Relaxed structures from a DFT study of interstitial Na at the prismatic stacking fault on (11-20) in AlN (P63mc)

They can include metastable forms and reference structures, such as a clean host or a free molecule. Learned potentials proposed many of the starting structures, and made any amorphous part.

A guest at one site (Al120N120Na, charge +1), relaxed in r2SCAN:
241
Lattice="9.9579 0 0 0 10.7633 0 -2.4895 0 23.4933" pbc="T T T"
Al 0.009 0.895 0.699
N 3.091 0.896 0.702
Al 4.989 0.897 0.696
N 8.068 0.897 0.707
N 0.603 4.485 0.705
Al 2.5 4.487 0.692
N 5.583 4.489 0.684
Al 7.483 4.486 0.69
Al 0.012 6.278 0.7
N 3.093 6.278 0.705
Al 4.992 6.283 0.691
N 8.071 6.278 0.706
N 0.601 9.867 0.709
Al 2.499 9.866 0.699
N 5.58 9.872 0.706
Al 7.48 9.868 0.7
Al 2.495 1.791 2.24
Al 7.475 1.792 2.249
Al 0.013 3.582 2.244
Al 4.985 3.586 2.206
N 8.076 3.581 2.245
Al 2.498 7.176 2.246
N 5.581 7.189 2.246
Al 7.481 7.181 2.248
Al 4.987 8.976 2.246
N 0.597 1.789 2.263
N 5.573 1.795 2.263
N 3.088 3.587 2.253
N 0.601 7.175 2.26
Al 0.008 8.967 2.252
N 3.089 8.967 2.257
N 8.067 8.972 2.26
N 5.618 4.526 3.718
Al -0.011 0.884 3.797
N 3.079 0.885 3.797
Al 4.98 0.888 3.805
N 8.053 0.892 3.812
N 0.583 4.479 3.813
Al 2.481 4.49 3.79
Al 7.517 4.499 3.774
Al 0.012 6.282 3.806
N 3.086 6.278 3.808
Al 4.983 6.3 3.777
N 8.076 6.287 3.808
N 0.595 9.86 3.817
Al 2.493 9.852 3.803
N 5.571 9.857 3.823
Al 7.474 9.858 3.809
Al 5.091 3.668 5.208
Al 2.43 1.754 5.307
N 3.085 3.602 5.343
Al 4.982 8.921 5.349
N 0.559 1.782 5.37
N 5.56 1.788 5.383
Al 7.472 1.784 5.362
Al -0.016 3.585 5.36
N 8.036 3.591 5.362
N 5.573 7.136 5.362
N 0.597 7.163 5.375
Al 2.493 7.174 5.361
Al 7.476 7.164 5.362
Al 0.008 8.956 5.361
N 3.085 8.964 5.37
N 8.07 8.955 5.363
Al 5.079 0.696 6.923
Al -0.018 0.871 6.925
N 3.081 0.865 6.924
N 8.035 0.886 6.926
Na 4.117 2.684 6.919
N 5.562 4.449 6.927
N 0.562 4.472 6.928
Al 7.47 4.492 6.926
Al 2.431 4.555 6.924
Al -0.011 6.277 6.926
N 3.08 6.299 6.929
Al 4.98 6.256 6.927
N 8.053 6.282 6.929
N 5.614 9.739 6.928
N 0.579 9.847 6.928
Al 2.476 9.847 6.926
Al 7.512 9.827 6.926
N 0.567 1.777 8.483
N 5.564 1.781 8.468
Al 7.47 1.803 8.492
Al -0.014 3.567 8.498
N 3.096 3.604 8.513
N 8.049 3.594 8.489
N 5.583 7.131 8.493
N 0.605 7.156 8.481
Al 2.494 7.194 8.498
Al 7.476 7.183 8.497
Al 0.007 8.937 8.498
Al 4.982 8.902 8.509
N 3.093 8.971 8.484
N 8.077 8.961 8.492
Al 2.43 1.778 8.55
Al 5.078 3.635 8.648
Al -0.007 0.879 10.024
N 3.09 0.944 10.025
Al 4.986 0.877 10.016
N 8.061 0.951 10.008
N 0.595 4.42 10.014
Al 2.489 4.498 10.035
Al 7.533 4.499 10.047
Al 0.019 6.283 10.023
N 3.101 6.344 10.018
N 8.085 6.347 10.022
N 0.605 9.796 10.013
N 5.581 9.79 10.007
Al 2.5 9.851 10.025
Al 7.48 9.857 10.018
N 5.643 4.457 10.102
Al 4.997 6.299 10.053
Al 2.498 0.882 11.832
Al 7.478 0.889 11.823
N 0.603 0.955 11.813
N 5.582 0.958 11.809
N 3.103 4.431 11.824
N 8.093 4.436 11.838
Al 0.024 4.496 11.836
N 0.617 6.347 11.818
Al 2.51 6.287 11.833
Al 7.487 6.288 11.836
N 5.589 6.371 11.841
N 3.097 9.793 11.819
N 8.074 9.799 11.814
Al 0.013 9.862 11.826
Al 4.993 9.865 11.827
Al 4.996 4.519 11.874
Al 0.009 1.815 13.34
N 3.098 1.785 13.34
Al 4.99 1.817 13.339
N 8.074 1.786 13.338
N 0.613 3.595 13.346
Al 2.502 3.565 13.346
Al 0.014 7.199 13.346
Al 2.499 8.949 13.349
N 0.609 8.979 13.345
Al 7.48 8.952 13.347
N 5.592 3.597 13.358
Al 7.484 3.568 13.35
N 3.099 7.172 13.353
Al 4.989 7.214 13.364
N 8.082 7.174 13.351
N 5.589 8.989 13.351
N 0.602 0.907 14.889
Al 2.5 0.89 14.9
N 5.581 0.91 14.89
Al 7.479 0.89 14.898
Al 0.013 4.495 14.901
N 3.094 4.479 14.893
Al 4.992 4.498 14.911
N 8.073 4.48 14.896
N 0.604 6.286 14.893
Al 2.501 6.269 14.904
N 5.584 6.289 14.899
Al 7.482 6.271 14.904
Al 0.011 9.88 14.9
N 3.092 9.863 14.893
Al 4.99 9.885 14.904
N 8.072 9.864 14.893
Al 0.014 1.798 16.445
N 3.094 1.794 16.441
Al 4.993 1.8 16.446
N 8.073 1.794 16.441
N 0.605 3.591 16.443
Al 2.504 3.586 16.447
N 5.585 3.591 16.448
Al 7.484 3.587 16.449
Al 0.015 7.181 16.447
N 3.094 7.177 16.444
N 8.074 7.177 16.445
N 0.604 8.973 16.442
Al 2.503 8.969 16.447
N 5.583 8.975 16.444
Al 7.483 8.97 16.447
Al 4.994 7.182 16.452
N 0.605 0.899 17.993
Al 2.504 0.897 17.995
N 5.584 0.899 17.994
Al 7.483 0.897 17.995
N -1.884 4.487 17.996
Al 0.015 4.488 17.995
N 3.095 4.487 17.993
Al 4.994 4.489 17.998
N 0.605 6.28 17.995
Al 2.504 6.28 17.996
N 5.585 6.281 17.998
Al 7.484 6.28 17.997
N -1.884 9.869 17.996
Al 0.014 9.87 17.995
N 3.095 9.869 17.995
Al 4.994 9.871 17.997
N -1.884 1.796 19.546
Al 0.014 1.796 19.543
N 3.095 1.797 19.545
Al 4.994 1.796 19.544
N 0.605 3.588 19.544
Al 2.504 3.589 19.54
N 5.585 3.588 19.546
Al 7.483 3.588 19.545
N -1.884 7.179 19.547
Al 0.015 7.178 19.544
N 3.095 7.179 19.545
Al 4.994 7.179 19.546
N 0.605 8.971 19.546
Al 2.504 8.971 19.544
N 5.584 8.971 19.547
Al 7.483 8.971 19.545
N 0.604 0.897 21.095
Al 2.503 0.898 21.092
N 5.583 0.897 21.097
Al 7.482 0.897 21.093
N -1.885 4.487 21.097
Al 0.014 4.487 21.09
N 3.095 4.489 21.089
Al 4.994 4.487 21.091
N 0.605 6.279 21.096
Al 2.504 6.281 21.091
N 5.584 6.279 21.098
Al 7.483 6.28 21.094
N -1.885 9.868 21.099
Al 0.014 9.868 21.093
N 3.094 9.87 21.097
Al 4.993 9.869 21.094
N -1.887 1.795 22.649
Al 0.012 1.795 22.639
N 3.093 1.797 22.647
Al 4.992 1.795 22.642
N 0.603 3.587 22.644
Al 2.502 3.588 22.628
N 5.584 3.587 22.643
Al 7.482 3.587 22.641
N -1.886 7.177 22.65
Al 0.013 7.178 22.642
N 3.094 7.181 22.644
Al 4.993 7.178 22.642
N 0.603 8.97 22.648
Al 2.502 8.972 22.642
N 5.582 8.97 22.65
Al 7.481 8.97 22.644

A guest at one site (Al120N120Na, charge +1), relaxed in r2SCAN:
241
Lattice="9.9579 0 0 0 10.7633 0 -2.4895 0 23.4933" pbc="T T T"
Al 0.013 0.89 0.726
N 3.095 0.889 0.729
Al 4.994 0.891 0.728
N 8.073 0.89 0.721
N 0.604 4.481 0.723
Al 2.503 4.48 0.727
N 5.583 4.481 0.722
Al 7.482 4.481 0.725
Al 0.014 6.273 0.724
N 3.094 6.271 0.721
Al 4.993 6.273 0.724
N 8.073 6.273 0.719
N 0.605 9.862 0.721
Al 2.504 9.86 0.727
N 5.584 9.862 0.721
Al 7.482 9.861 0.724
N 0.605 1.789 2.272
Al 2.504 1.789 2.277
N 5.585 1.79 2.274
Al 7.483 1.789 2.274
Al 0.014 3.581 2.274
N 3.094 3.581 2.274
Al 4.994 3.582 2.275
N 8.073 3.582 2.272
N 0.605 7.17 2.272
Al 2.504 7.17 2.274
N 5.584 7.17 2.272
Al 7.483 7.17 2.272
Al 0.014 8.962 2.272
N 3.095 8.961 2.273
Al 4.994 8.962 2.274
N 8.074 8.963 2.271
Al 0.014 0.889 3.82
N 3.095 0.89 3.824
Al 4.994 0.889 3.823
N 8.074 0.891 3.822
N 0.605 4.479 3.824
Al 2.504 4.48 3.824
N 5.584 4.479 3.825
Al 7.483 4.48 3.823
Al 0.014 6.27 3.821
N 3.095 6.272 3.823
Al 4.993 6.271 3.823
N 8.073 6.272 3.822
N 0.605 9.86 3.82
Al 2.505 9.861 3.822
N 5.584 9.86 3.823
Al 7.483 9.862 3.82
N 0.606 1.786 5.37
Al 2.505 1.791 5.37
N 5.584 1.787 5.375
Al 7.483 1.791 5.37
Al 0.014 3.578 5.372
N 3.094 3.583 5.378
Al 4.993 3.579 5.373
N 8.073 3.583 5.376
N 0.604 7.166 5.374
Al 2.504 7.171 5.371
N 5.583 7.168 5.376
Al 7.482 7.172 5.37
Al 0.014 8.959 5.366
N 3.095 8.964 5.374
Al 4.993 8.96 5.371
N 8.073 8.965 5.373
Al 0.013 0.88 6.907
N 3.094 0.898 6.923
Al 4.992 0.882 6.917
N 8.073 0.899 6.924
N 0.602 4.468 6.928
Al 2.5 4.488 6.92
N 5.581 4.471 6.929
Al 7.479 4.488 6.918
Al 0.01 6.256 6.914
N 3.093 6.277 6.926
Al 4.99 6.261 6.918
N 8.071 6.278 6.925
N 0.605 9.852 6.919
Al 2.503 9.87 6.915
N 5.583 9.855 6.925
Al 7.48 9.872 6.913
N 0.613 1.78 8.46
Al 2.505 1.81 8.468
N 5.592 1.783 8.472
Al 7.481 1.812 8.471
Al 0.011 3.561 8.479
N 3.095 3.592 8.481
Al 4.988 3.562 8.478
N 8.076 3.593 8.478
N 0.61 7.152 8.467
Al 2.501 7.189 8.471
N 5.587 7.162 8.473
Al 7.478 7.192 8.468
Al 0.01 8.927 8.454
Al 4.993 8.942 8.472
N 3.103 8.967 8.467
N 8.078 8.969 8.465
Al 0.017 0.859 9.944
N 3.114 0.942 9.98
Al 5.003 0.881 9.982
N 8.081 0.947 9.993
N 0.603 4.42 10.009
N 5.581 4.423 10.005
Al 2.499 4.489 9.996
Al 7.477 4.496 9.985
Al 0.014 6.276 9.991
N 3.095 6.342 10.004
Al 4.991 6.279 9.992
N 8.076 6.348 9.999
N 0.61 9.77 9.977
N 5.596 9.794 10
Al 2.508 9.853 9.982
Al 7.488 9.854 9.984
N 0.664 0.921 11.716
Al 2.554 0.879 11.771
Al 7.468 0.88 11.783
N 5.574 0.958 11.804
N 3.082 4.427 11.81
N 8.069 4.434 11.793
Al 0.007 4.501 11.802
Al 4.972 4.499 11.794
Al 2.501 6.284 11.8
N 5.584 6.345 11.805
Al 7.479 6.29 11.793
N 0.602 6.351 11.811
Al 0.018 9.842 11.765
N 3.106 9.794 11.796
N 8.08 9.797 11.8
Al 4.998 9.858 11.795
Al 0.099 1.742 13.17
N 3.07 1.783 13.329
Al 4.965 1.811 13.32
N 8.075 1.773 13.305
N 0.585 3.597 13.35
Al 2.491 3.575 13.326
N 5.546 3.601 13.335
Al 7.409 3.599 13.268
Al 0.003 7.239 13.309
N 3.098 7.18 13.326
Al 4.986 7.204 13.32
N 8.071 7.17 13.334
Al 7.473 8.947 13.32
N 0.604 9.01 13.325
Al 2.497 8.958 13.321
N 5.583 8.985 13.337
Al 7.41 0.823 14.894
N 0.583 0.929 14.891
Al 2.491 0.886 14.892
N 5.541 0.906 14.89
Na -0.862 2.694 14.899
N 3.055 4.492 14.892
Al 4.96 4.506 14.893
N 8.06 4.513 14.893
Al 0.1 4.681 14.895
Al 2.533 6.314 14.892
N 5.558 6.294 14.89
Al 7.454 6.294 14.892
N 0.635 6.402 14.89
N 8.059 9.842 14.889
Al 0.001 9.885 14.891
N 3.074 9.859 14.889
Al 4.967 9.864 14.892
N 0.581 3.59 16.435
N 5.537 3.595 16.448
N 8.063 7.177 16.448
N 5.576 8.978 16.443
N 3.056 1.787 16.456
Al 4.963 1.793 16.458
N 8.064 1.776 16.475
Al 2.493 3.593 16.456
Al 7.408 3.623 16.511
Al 0.003 7.22 16.469
N 3.091 7.186 16.456
Al 4.987 7.185 16.457
N 0.594 9.005 16.456
Al 2.497 8.977 16.456
Al 7.472 8.967 16.457
Al 0.112 1.709 16.61
Al 2.538 0.879 18.045
N 5.562 0.899 18.005
Al 7.46 0.888 18.027
N -1.9 4.493 18.021
Al 0.001 4.49 18.013
N 3.074 4.486 18.006
Al 4.968 4.494 18.021
N 0.592 6.284 17.995
Al 2.494 6.283 18.009
N 5.574 6.281 18.001
Al 7.472 6.289 18.015
Al 0.004 9.841 18.041
N -1.893 9.863 18.01
N 3.097 9.854 18.01
Al 4.991 9.859 18.012
N 0.639 0.851 18.1
N -1.892 1.791 19.564
Al 0.006 1.792 19.612
N 3.097 1.797 19.574
Al 4.991 1.796 19.574
N 0.594 3.583 19.555
Al 2.496 3.586 19.569
N 5.576 3.589 19.555
Al 7.474 3.587 19.578
N -1.89 7.174 19.56
Al 0.008 7.165 19.572
N 3.088 7.169 19.558
Al 4.987 7.174 19.566
N 0.602 8.952 19.572
Al 2.502 8.96 19.571
N 5.58 8.966 19.558
Al 7.477 8.965 19.572
N 0.604 0.888 21.134
Al 2.504 0.892 21.128
N 5.582 0.892 21.113
Al 7.479 0.89 21.125
N -1.888 4.482 21.116
Al 0.01 4.481 21.122
N 3.089 4.481 21.112
Al 4.988 4.483 21.119
N 0.601 6.269 21.112
Al 2.501 6.273 21.118
N 5.579 6.274 21.109
Al 7.478 6.275 21.119
N -1.886 9.863 21.113
Al 0.013 9.858 21.127
N 3.091 9.863 21.112
Al 4.991 9.863 21.118
N -1.887 1.791 22.667
Al 0.012 1.789 22.683
N 3.094 1.791 22.669
Al 4.992 1.79 22.671
N 0.603 3.581 22.664
Al 2.503 3.582 22.67
N 5.582 3.583 22.662
Al 7.48 3.583 22.672
N -1.886 7.171 22.662
Al 0.013 7.169 22.669
N 3.093 7.171 22.662
Al 4.991 7.172 22.667
N 0.604 8.96 22.668
Al 2.503 8.963 22.67
N 5.582 8.964 22.661
Al 7.481 8.963 22.669

A guest at one site (Al120N120Na, charge +1), relaxed in r2SCAN:
241
Lattice="9.9579 0 0 0 10.7633 0 -2.4895 0 23.4933" pbc="T T T"
Al 0.012 0.897 0.728
N 3.093 0.895 0.721
Al 4.992 0.896 0.727
N 8.071 0.897 0.719
N 0.603 4.485 0.719
Al 2.502 4.483 0.726
N 5.582 4.485 0.719
Al 7.481 4.486 0.724
Al 0.013 6.277 0.727
N 3.094 6.274 0.726
Al 4.993 6.277 0.727
N 8.072 6.278 0.719
N 0.603 9.868 0.723
Al 2.502 9.866 0.74
N 5.584 9.868 0.726
Al 7.482 9.868 0.728
N 0.605 1.795 2.272
Al 2.504 1.795 2.276
N 5.583 1.795 2.272
Al 7.482 1.795 2.274
Al 0.014 3.587 2.274
N 3.094 3.586 2.272
Al 4.993 3.587 2.275
N 8.073 3.587 2.27
N 0.605 7.176 2.272
Al 2.504 7.175 2.279
N 5.584 7.176 2.273
Al 7.483 7.176 2.275
Al 0.014 8.968 2.277
N 3.095 8.967 2.279
Al 4.994 8.968 2.279
N 8.073 8.968 2.272
Al 0.014 0.896 3.823
N 3.095 0.897 3.823
Al 4.994 0.896 3.824
N 8.073 0.897 3.821
N 0.605 4.485 3.821
Al 2.504 4.486 3.824
N 5.584 4.485 3.822
Al 7.483 4.486 3.823
Al 0.015 6.277 3.824
N 3.095 6.278 3.825
Al 4.994 6.277 3.825
N 8.074 6.279 3.822
N 0.605 9.867 3.823
Al 2.504 9.868 3.828
N 5.585 9.867 3.825
Al 7.483 9.868 3.824
N 0.605 1.793 5.374
Al 2.505 1.797 5.373
N 5.584 1.793 5.375
Al 7.483 1.797 5.372
Al 0.015 3.585 5.371
N 3.095 3.59 5.375
Al 4.994 3.586 5.373
N 8.073 3.59 5.374
N 0.605 7.174 5.375
Al 2.505 7.179 5.375
N 5.584 7.174 5.376
Al 7.483 7.179 5.373
Al 0.015 8.966 5.371
N 3.095 8.971 5.377
Al 4.994 8.967 5.374
N 8.074 8.971 5.374
Al 0.012 0.886 6.916
N 3.094 0.904 6.925
Al 4.992 0.887 6.919
N 8.073 0.904 6.924
N 0.605 4.479 6.923
Al 2.503 4.497 6.918
N 5.584 4.479 6.925
Al 7.481 4.496 6.918
Al 0.013 6.269 6.919
N 3.094 6.287 6.927
Al 4.992 6.27 6.921
N 8.073 6.287 6.926
N 0.605 9.859 6.921
Al 2.503 9.877 6.919
N 5.584 9.86 6.926
Al 7.481 9.877 6.917
N 0.612 1.789 8.466
Al 2.503 1.82 8.47
N 5.59 1.788 8.472
Al 7.48 1.818 8.47
Al 0.012 3.565 8.468
N 3.102 3.597 8.47
Al 4.993 3.568 8.474
N 8.079 3.596 8.471
N 0.612 7.167 8.474
Al 2.504 7.197 8.477
N 5.591 7.169 8.475
Al 7.482 7.197 8.475
Al 0.014 8.947 8.467
Al 4.993 8.949 8.475
N 3.103 8.978 8.472
N 8.08 8.977 8.471
Al 0.02 0.906 9.983
Al 4.994 0.901 9.99
N 3.098 0.969 9.998
N 8.082 0.963 9.994
N 0.612 4.41 9.995
N 5.591 4.421 10
Al 2.509 4.483 9.99
Al 7.486 4.486 9.989
Al 0.02 6.265 9.987
N 3.102 6.338 10
Al 4.997 6.275 9.992
N 8.082 6.34 9.997
N 0.616 9.816 9.979
N 5.592 9.811 9.996
Al 2.513 9.878 9.983
Al 7.484 9.873 9.983
Al 2.502 0.898 11.793
Al 7.482 0.901 11.782
N 0.603 0.956 11.805
N 5.587 0.966 11.802
N 3.1 4.415 11.8
N 8.08 4.422 11.799
Al 0.017 4.475 11.788
Al 4.995 4.488 11.795
N 0.614 6.318 11.794
Al 2.51 6.265 11.793
N 5.592 6.34 11.802
Al 7.485 6.273 11.79
N 3.112 9.813 11.788
N 8.075 9.804 11.795
Al 0.01 9.867 11.751
Al 5.001 9.876 11.789
N 0.645 8.934 13.232
Al 0.001 1.82 13.316
N 3.082 1.789 13.329
Al 4.968 1.827 13.307
N 8.065 1.796 13.314
N 0.6 3.6 13.339
Al 2.495 3.573 13.32
N 5.582 3.601 13.332
Al 7.473 3.579 13.314
Al 0.003 7.172 13.289
N 3.104 7.158 13.323
Al 4.991 7.192 13.316
N 8.072 7.167 13.324
Al 2.535 8.933 13.283
Al 7.461 8.943 13.302
N 5.571 8.982 13.33
Al 0.109 9.792 14.723
Al 7.408 0.925 14.823
N 0.581 0.905 14.897
Al 2.491 0.897 14.878
N 5.537 0.912 14.882
Al 0.002 4.537 14.863
N 3.091 4.492 14.874
Al 4.985 4.504 14.876
N 8.064 4.483 14.881
N 0.593 6.32 14.874
Al 2.495 6.281 14.877
N 5.575 6.295 14.885
Al 7.47 6.271 14.876
N 8.065 9.846 14.857
N 3.055 9.856 14.873
Al 4.96 9.875 14.875
Na -0.862 0.004 16.442
N 3.056 1.808 16.439
Al 4.962 1.811 16.44
N 8.062 1.828 16.439
Al 0.107 1.984 16.44
Al 2.535 3.632 16.441
N 5.559 3.601 16.439
Al 7.458 3.612 16.441
N 0.635 3.708 16.439
Al 0.001 7.188 16.441
N 3.073 7.174 16.44
Al 4.968 7.168 16.441
N 8.058 7.159 16.439
Al 7.41 8.905 16.44
N 0.583 8.996 16.439
Al 2.493 8.967 16.441
N 5.538 8.975 16.439
N 0.581 0.9 17.985
Al 2.492 0.906 18.006
N 5.538 0.905 17.999
N -1.894 4.49 18
Al 0.003 4.529 18.02
N 3.091 4.499 18.007
Al 4.987 4.495 18.007
N 0.593 6.314 18.009
Al 2.496 6.29 18.008
N 5.575 6.288 17.996
Al 7.471 6.279 18.008
N -1.894 9.853 18.025
N 3.056 9.864 18.008
Al 4.962 9.867 18.008
Al 7.41 0.936 18.059
Al 0.109 9.784 18.158
N 0.592 3.595 19.545
N -1.9 1.806 19.57
Al 0.001 1.801 19.562
N 3.074 1.798 19.555
Al 4.968 1.806 19.571
Al 2.495 3.596 19.56
N 5.574 3.592 19.552
Al 7.472 3.601 19.566
N -1.893 7.176 19.56
Al 0.004 7.153 19.592
N 3.096 7.167 19.56
Al 4.991 7.171 19.563
N 0.638 8.927 19.649
Al 2.537 8.955 19.595
N 5.562 8.974 19.554
Al 7.46 8.964 19.577
N 0.594 0.895 21.105
Al 2.496 0.899 21.119
N 5.576 0.902 21.106
Al 7.474 0.9 21.127
N -1.89 4.487 21.111
Al 0.008 4.478 21.122
N 3.088 4.482 21.109
Al 4.987 4.486 21.116
N 0.602 6.265 21.123
Al 2.502 6.273 21.121
N 5.58 6.279 21.109
Al 7.477 6.278 21.122
N -1.892 9.867 21.114
N 3.097 9.873 21.124
Al 4.991 9.872 21.124
Al 0.006 9.868 21.162
N -1.888 1.795 22.665
Al 0.01 1.794 22.672
N 3.089 1.794 22.661
Al 4.988 1.796 22.669
N 0.601 3.582 22.662
Al 2.501 3.586 22.668
N 5.579 3.588 22.659
Al 7.478 3.588 22.669
N -1.886 7.176 22.663
Al 0.013 7.171 22.678
N 3.091 7.176 22.663
Al 4.991 7.176 22.668
N 0.604 8.965 22.684
Al 2.504 8.968 22.679
N 5.582 8.969 22.663
Al 7.479 8.967 22.676

A guest at one site (Al120N120Na, charge +1), relaxed in r2SCAN:
241
Lattice="9.9579 0 0 0 10.7633 0 -2.4895 0 23.4933" pbc="T T T"
Al 0.015 0.893 0.695
N 3.098 0.891 0.687
Al 4.998 0.894 0.693
N 8.077 0.895 0.708
N 0.606 4.484 0.705
Al 2.504 4.483 0.699
N 5.583 4.483 0.71
Al 7.482 4.485 0.702
Al 0.014 6.277 0.702
N 3.096 6.272 0.709
Al 4.995 6.276 0.703
N 8.074 6.277 0.712
N 0.608 9.866 0.708
Al 2.507 9.861 0.694
N 5.586 9.865 0.709
Al 7.485 9.865 0.703
Al 2.5 1.795 2.209
N 5.591 1.8 2.248
Al 7.486 1.799 2.247
Al 0.01 3.589 2.243
Al 2.503 7.168 2.249
Al 0.013 8.967 2.249
N 3.097 8.954 2.249
N 0.603 1.794 2.256
N 3.088 3.585 2.266
Al 4.99 3.589 2.252
N 8.07 3.592 2.266
N 0.604 7.176 2.26
N 5.583 7.171 2.263
Al 7.482 7.176 2.255
Al 4.997 8.963 2.251
N 8.074 8.969 2.263
N 3.134 0.854 3.721
Al -0.004 0.89 3.793
Al 5.032 0.881 3.777
N 8.057 0.901 3.816
N 0.594 4.496 3.8
Al 2.495 4.492 3.808
N 5.568 4.488 3.815
Al 7.462 4.497 3.8
Al 0.009 6.291 3.806
N 3.086 6.286 3.826
Al 4.989 6.286 3.812
N 8.068 6.283 3.82
Al 2.499 9.844 3.78
N 0.601 9.866 3.811
N 5.591 9.857 3.811
Al 7.486 9.862 3.809
Al 2.606 1.712 5.211
N 0.6 1.779 5.346
Al -0.055 3.626 5.31
N 5.551 1.789 5.365
Al 7.457 1.795 5.363
N 3.076 3.593 5.386
Al 4.987 3.596 5.365
N 8.032 3.598 5.373
N 0.6 7.179 5.373
Al 2.498 7.223 5.352
N 5.585 7.188 5.366
Al 7.481 7.188 5.364
Al 0.009 8.969 5.364
N 3.088 9.007 5.365
Al 4.991 8.98 5.365
N 8.07 8.981 5.378
Al -0.053 0.825 6.927
N 3.078 0.932 6.93
Al 4.986 0.889 6.929
N 8.036 0.908 6.931
Na 1.632 2.697 6.922
N 0.597 4.516 6.928
N 5.55 4.495 6.93
Al 7.455 4.509 6.928
Al 2.595 4.684 6.926
Al -0.009 6.296 6.929
Al 5.028 6.317 6.929
N 8.053 6.297 6.931
N 3.13 6.404 6.931
N 0.596 9.845 6.932
Al 2.496 9.888 6.93
N 5.569 9.861 6.932
Al 7.462 9.866 6.929
N 0.612 1.776 8.516
N 5.564 1.786 8.492
Al 7.46 1.814 8.501
N 3.079 3.599 8.471
Al 4.985 3.577 8.495
N 8.041 3.604 8.486
N 0.608 7.172 8.487
Al 2.498 7.242 8.512
N 5.593 7.182 8.495
Al 7.481 7.207 8.501
Al 0.01 8.95 8.501
N 3.098 9.013 8.496
Al 4.992 8.961 8.5
N 8.078 8.987 8.484
Al -0.054 3.602 8.553
Al 2.593 1.745 8.651
Al 0.004 0.883 10.038
Al 5.048 0.882 10.05
N 8.069 0.96 10.017
N 0.606 4.437 10.028
N 5.577 4.429 10.011
Al 2.501 4.503 10.019
Al 7.466 4.501 10.027
Al 0.016 6.292 10.028
Al 4.996 6.287 10.021
N 8.078 6.347 10.016
N 3.096 6.353 10.01
N 0.617 9.8 10.021
N 5.6 9.796 10.025
Al 7.492 9.86 10.026
N 3.158 0.923 10.105
Al 2.513 9.845 10.056
N 0.618 0.949 11.827
N 5.608 0.945 11.841
Al 7.497 0.884 11.839
N 3.098 4.422 11.812
N 8.076 4.425 11.816
Al 0.014 4.498 11.835
Al 4.993 4.491 11.826
Al 2.508 6.279 11.83
N 5.589 6.344 11.817
Al 7.486 6.281 11.829
N 0.613 6.35 11.822
N 3.105 9.773 11.844
N 8.09 9.796 11.821
Al 0.025 9.857 11.836
Al 5.003 9.855 11.839
Al 2.511 0.861 11.877
Al 0.017 1.815 13.349
N 8.086 1.786 13.349
N 0.613 3.595 13.343
Al 2.505 3.564 13.342
N 5.59 3.595 13.341
Al 7.482 3.565 13.342
N 8.082 7.164 13.348
Al 7.487 8.944 13.349
N 3.107 1.783 13.361
Al 5 1.813 13.353
Al 0.014 7.195 13.352
N 3.105 7.155 13.354
Al 4.996 7.192 13.35
Al 2.504 8.929 13.367
N 0.615 8.972 13.356
N 5.597 8.97 13.354
N 0.61 0.902 14.896
Al 2.507 0.883 14.914
N 5.589 0.901 14.899
Al 7.486 0.885 14.904
Al 0.015 4.49 14.903
N 3.097 4.47 14.893
Al 4.994 4.49 14.901
N 8.075 4.473 14.892
N 0.607 6.28 14.896
Al 2.505 6.259 14.907
N 5.587 6.28 14.896
Al 7.484 6.264 14.903
Al 0.016 9.875 14.907
N 3.099 9.855 14.902
Al 4.997 9.873 14.907
N 8.077 9.858 14.896
Al 0.019 1.794 16.45
N 8.078 1.79 16.446
N 0.609 3.586 16.444
Al 2.509 3.58 16.449
N 5.588 3.586 16.444
Al 7.487 3.582 16.448
N 3.098 7.168 16.447
N 8.077 7.17 16.445
N 0.609 8.967 16.447
N 5.589 8.966 16.448
N 3.1 1.789 16.451
Al 4.999 1.793 16.452
Al 0.019 7.174 16.45
Al 4.998 7.174 16.45
Al 2.509 8.961 16.455
Al 7.488 8.963 16.45
N 0.61 0.893 17.996
Al 2.509 0.891 18.001
N 5.589 0.893 17.999
Al 7.488 0.892 17.998
N -1.88 4.482 17.996
Al 0.019 4.483 17.998
N 3.099 4.481 17.997
Al 4.998 4.483 17.998
N 0.61 6.275 17.998
Al 2.509 6.273 18
N 5.589 6.275 17.999
Al 7.487 6.274 17.998
N -1.88 9.863 17.998
Al 0.019 9.864 17.999
N 3.1 9.863 18.001
Al 4.999 9.864 18
N -1.88 1.792 19.547
Al 0.019 1.792 19.543
N 3.1 1.792 19.549
Al 4.999 1.792 19.548
N 0.61 3.584 19.548
Al 2.509 3.584 19.547
N 5.589 3.584 19.549
Al 7.487 3.584 19.546
N -1.88 7.173 19.549
Al 0.019 7.173 19.547
N 3.099 7.173 19.55
Al 4.998 7.173 19.548
N 0.61 8.964 19.548
Al 2.509 8.964 19.549
Al 7.488 8.965 19.547
N 5.589 8.965 19.55
N 0.61 0.891 21.092
Al 2.509 0.893 21.094
N 5.589 0.893 21.1
Al 7.487 0.893 21.093
N -1.88 4.483 21.098
Al 0.019 4.483 21.095
N 3.098 4.483 21.1
Al 4.997 4.483 21.096
N 0.609 6.274 21.1
Al 2.508 6.275 21.097
N 5.588 6.275 21.102
Al 7.487 6.275 21.096
N -1.88 9.864 21.099
Al 0.019 9.863 21.094
N 3.099 9.864 21.101
Al 4.998 9.864 21.097
N -1.882 1.793 22.647
Al 0.017 1.792 22.631
N 3.099 1.793 22.646
Al 4.997 1.793 22.644
Al 2.507 3.585 22.645
Al 7.485 3.586 22.642
Al 0.018 7.172 22.645
Al 4.996 7.174 22.647
N 0.609 8.963 22.647
Al 2.508 8.965 22.645
Al 7.486 8.966 22.645
N 0.608 3.583 22.65
N 5.586 3.585 22.652
N -1.882 7.174 22.651
N 3.097 7.173 22.653
N 5.587 8.966 22.653
